Relaxed structures: F-43m CuI(110) on Pnma GeS(001)

3 cells of CuI(110) on 2 of GeS(001), with [1-1-2] along [010]; the film is strained by +1.5% and −1.7% in the plane and +0.4% along its normal. The learned potential PET-MAD placed the film on the substrate, for up to three pairs of terminations. DFT then relaxed up to 6 Å on each side of the interface, with the rest of the substrate held and the rest of the film rigid, and the same atoms of each slab alone.

The interface (27 Cu, 40 Ge, 27 I and 40 S atoms), relaxed in r2SCAN+rVV10:
134
Lattice="7.2042 0 0 0 10.5188 0 0 0 56" pbc="T T F"
Ge 2.708 0.469 7.145
Ge 6.31 0.469 7.145
S 0.908 1.477 8.415
S 4.51 1.477 8.415
S 2.705 8.924 8.429
S 6.307 8.924 8.429
Ge 0.899 3.919 8.904
Ge 4.501 3.919 8.904
Ge 0.903 9.251 10.024
Ge 4.505 9.251 10.024
S 2.7 3.632 10.482
S 6.302 3.632 10.482
S 0.902 6.888 10.607
S 4.505 6.888 10.607
Ge 2.708 1.262 11.212
Ge 6.31 1.262 11.212
Ge 2.705 6.58 12.2
Ge 6.307 6.58 12.2
S 0.909 1.608 12.798
S 4.511 1.608 12.798
S 2.702 8.924 12.907
S 6.304 8.924 12.907
Ge 0.9 3.96 13.456
Ge 4.503 3.96 13.456
Ge 0.9 9.219 14.502
Ge 4.503 9.219 14.502
S 2.702 3.664 15.051
S 6.304 3.664 15.051
S 0.9 6.854 15.112
S 4.503 6.854 15.112
Ge 2.702 1.299 15.66
Ge 6.304 1.299 15.66
Ge 2.702 6.559 16.707
Ge 6.304 6.559 16.707
S 0.9 1.595 17.256
S 4.503 1.595 17.256
S 2.702 8.924 17.316
S 6.304 8.924 17.316
Ge 0.9 3.96 17.865
Ge 4.503 3.96 17.865
Ge 0.9 9.219 18.912
Ge 4.503 9.219 18.912
S 2.702 3.664 19.46
S 6.304 3.664 19.46
S 0.9 6.854 19.521
S 4.503 6.854 19.521
Ge 2.702 1.299 20.07
Ge 6.304 1.299 20.07
Ge 2.702 6.559 21.116
Ge 6.304 6.559 21.116
S 0.9 1.595 21.665
S 4.503 1.595 21.665
S 2.702 8.924 21.726
S 6.304 8.924 21.726
Ge 0.9 3.96 22.274
Ge 4.503 3.96 22.274
Ge 0.9 9.219 23.321
Ge 4.503 9.219 23.321
S 2.7 3.658 23.872
S 6.303 3.666 23.88
S 0.893 6.87 23.933
S 4.498 6.866 23.99
Ge 2.691 1.308 24.576
Ge 6.311 1.321 24.589
Ge 2.675 6.513 25.54
Ge 6.313 6.52 25.546
S 0.909 1.635 26.189
S 4.489 1.59 26.188
S 6.327 8.921 26.24
S 2.652 8.906 26.259
Ge 4.468 3.945 26.722
Ge 0.925 4.011 26.752
Ge 4.498 9.148 27.814
Ge 0.874 9.163 27.873
S 4.477 6.712 28.029
S 6.297 3.62 28.313
S 2.701 3.666 28.397
S 0.853 6.694 28.47
Ge 6.109 5.694 29.398
Ge 2.822 5.76 29.618
I 3.322 1.258 31.641
I 5.798 8.456 31.613
Cu 5.812 5.846 31.711
I 0.923 4.609 32.052
Cu 3.908 9.596 32.845
Cu 1.636 2.382 33.167
Cu 4.158 2.367 33.798
I 4.524 4.962 33.813
I 1.941 8.411 33.931
Cu 6.538 9.299 33.88
I 6.669 1.348 33.994
Cu 2.096 5.841 33.967
Cu 0.876 2.325 35.892
Cu 3.256 9.338 35.927
Cu 5.67 5.772 35.983
I 3.279 1.419 36.06
I 0.902 4.914 36.082
I 5.654 8.371 36.093
Cu 4.493 2.346 38.15
Cu 2.091 5.852 38.15
Cu 6.894 9.358 38.15
I 6.916 1.437 38.151
I 4.515 4.944 38.151
I 2.113 8.45 38.151
I 3.314 1.437 40.275
Cu 0.891 2.346 40.274
I 0.913 4.944 40.275
Cu 5.694 5.852 40.274
I 5.715 8.45 40.275
Cu 3.292 9.358 40.274
I 6.916 1.437 42.399
Cu 4.493 2.346 42.398
I 4.515 4.944 42.399
Cu 2.091 5.852 42.398
I 2.113 8.45 42.399
Cu 6.894 9.358 42.398
I 3.26 1.378 44.453
I 0.859 4.885 44.453
I 5.662 8.391 44.453
Cu 0.868 2.296 44.654
Cu 5.671 5.803 44.654
Cu 3.27 9.309 44.654
I 6.698 1.379 46.593
I 4.297 4.886 46.593
I 1.895 8.392 46.593
Cu 4.127 2.303 46.734
Cu 1.725 5.809 46.734
Cu 6.528 9.315 46.734
Cu 1.582 2.52 47.574
Cu 6.384 6.026 47.574
Cu 3.983 9.532 47.574
I 3.305 1.149 48.845
I 0.904 4.656 48.845
I 5.707 8.162 48.845

The strained slab of F-43m CuI(110) alone (27 Cu and 27 I atoms), relaxed in r2SCAN+rVV10:
54
Lattice="7.2042 0 0 0 10.5188 0 0 0 30.24" pbc="T T F"
I 3.371 1.158 6.544
I 0.979 4.671 6.527
I 5.758 8.181 6.543
Cu 6.372 5.979 7.712
Cu 1.591 2.487 7.751
Cu 3.994 9.506 7.795
Cu 4.14 2.323 8.667
Cu 1.736 5.823 8.659
Cu 6.537 9.348 8.664
I 6.728 1.413 8.823
I 4.329 4.912 8.824
I 1.91 8.411 8.819
Cu 0.864 2.316 10.807
Cu 5.664 5.818 10.808
Cu 3.265 9.321 10.785
I 3.266 1.397 10.946
I 0.865 4.909 10.943
I 5.668 8.411 10.946
I 6.908 1.439 13.018
Cu 4.485 2.347 13.018
I 4.507 4.945 13.018
Cu 2.084 5.853 13.018
I 2.105 8.451 13.018
Cu 6.886 9.36 13.018
I 3.306 1.439 15.143
Cu 0.883 2.347 15.142
I 0.905 4.945 15.143
Cu 5.686 5.853 15.142
I 5.707 8.451 15.143
Cu 3.284 9.36 15.142
I 6.908 1.439 17.267
Cu 4.485 2.347 17.266
I 4.507 4.945 17.267
Cu 2.084 5.853 17.266
I 2.105 8.451 17.267
Cu 6.886 9.36 17.266
I 3.252 1.38 19.321
I 0.851 4.886 19.321
I 5.654 8.392 19.321
Cu 0.861 2.298 19.522
Cu 5.663 5.804 19.522
Cu 3.262 9.31 19.522
I 6.69 1.381 21.461
I 4.289 4.887 21.461
I 1.887 8.393 21.461
Cu 4.119 2.304 21.602
Cu 1.717 5.81 21.602
Cu 6.52 9.316 21.602
Cu 1.574 2.521 22.442
Cu 6.377 6.027 22.442
Cu 3.975 9.534 22.442
I 3.298 1.151 23.713
I 0.896 4.657 23.713
I 5.699 8.163 23.713
